Na2ZnSnSe4 (Fmm2)

Na2ZnSnSe4 was modelled from Tl2ZnSnSe4 (I-42m; itself a constructed crystal) by replacing Tl by Na, then rearranging the Zn and Sn atoms into a pattern of space group Fmm2.

Method
Structure relaxed by HSE06 in the program VASP. Relaxed separately: r2SCAN (VASP).

Computing times, on virtual CPUs of a shared Intel Xeon server
Method | k-points | One run
HSE06 (VASP) | 2×2×2 | 14 min on 16 CPUs
r2SCAN (VASP) | 3×3×3 | 6.9 min on 8 CPUs
r2SCAN+rVV10 (VASP) | 3×3×3 | 8.7 min on 6 CPUs
HSEsol (VASP) | 2×2×2 | 6.6 min on 16 CPUs
One run is the wall time to compute the 24-atom cell from scratch, at fixed geometry with those k-points, plus any analysis of its bands, orbitals and charges, which differs between methods. Semilocal runs correct the energies, forces and stresses of HSE06 (VASP) for a coarse k-mesh, and a single run's time leaves them out.

The HSE06 k-mesh is coarse, which can put its gap about 0.05 eV off.

Structure
data_Na2ZnSnSe4
_symmetry_space_group_name_H-M 'Fmm2'
_symmetry_Int_Tables_number 42
_cell_length_a 10.835
_cell_length_b 10.87
_cell_length_c 19.751
_cell_angle_alpha 90
_cell_angle_beta 90
_cell_angle_gamma 90
loop_
_atom_site_label
_atom_site_fract_x
_atom_site_fract_y
_atom_site_fract_z
Zn1 0 0 0.0025
Zn2 0 0 0.3397
Sn1 0 0 0.6595
Se1 0.1769 0 0.0853
Se2 0.181 0 0.4148
Se3 0.3255 0 0.2495
Se4 0 0.1763 0.253
Se5 0 0.3228 0.0785
Se6 0 0.3215 0.4199
Sn2 0 0 0.1697
Zn3 0 0 0.4904
Sn3 0 0 0.8395
Na1 0.25 0.25 0.4963
Na2 0.25 0.25 0.3385
Na3 0.25 0.25 0.1635

Stability
At 0 K, the machine-learned potential MACE-MPA-0 finds it unstable, with imaginary vibration at the zone centre (down to 40i cm⁻¹). In HSE06 another ordering, of space group I-42m, lies 24 meV/atom lower.

Properties
Property | Method and value
Band gap (eV) | HSE06 gives 1.72, r2SCAN gives 1.20
Formation energy (eV/atom) | HSE06 gives −0.820, r2SCAN gives −0.858
Volume per atom (Å³) | HSE06 gives 24.23, r2SCAN gives 24.06
Harmonic-mean hole mass (m_e) | r2SCAN gives 0.74

In HSE06 the gap is indirect; the conduction edge is mainly Se p and Sn s. Local-orbital LDA in the program GPAW disagrees on the band gap, giving 0.67 eV. PBEsol in the program VASP disagrees on the band gap, giving 0.75 eV.